Relaxed surfaces of Cu2Fe3Co (Pmma)

Miller indices refer to the conventional cell with roughly a = 4.0 Å, b = 2.8 Å, c = 12.1 Å. A slab's termination, or an adsorbate's site, needn't be the most stable one. Unless it was free, the lattice is the bulk crystal's, which may come from another functional.

A (001) slab (4 Co, 8 Cu and 12 Fe atoms), relaxed in r2SCAN:
24
Lattice="2.8653 0 0 0 4.0012 0 0 0 36.4292" pbc="T T F"
Cu 1.433 1 7.109
Cu 0 3.001 7.141
Fe 0 1 9.112
Fe 1.433 3.001 9.169
Fe 1.433 1 11.149
Co 0 3.001 11.154
Co 0 1 13.146
Fe 1.433 3.001 13.153
Fe 1.433 1 15.126
Fe 0 3.001 15.181
Cu 0 1 17.19
Cu 1.433 3.001 17.227
Cu 1.433 1 19.202
Cu 0 3.001 19.24
Fe 0 1 21.248
Fe 1.433 3.001 21.303
Fe 1.433 1 23.276
Co 0 3.001 23.283
Co 0 1 25.275
Fe 1.433 3.001 25.28
Fe 1.433 1 27.26
Fe 0 3.001 27.316
Cu 0 1 29.289
Cu 1.433 3.001 29.321
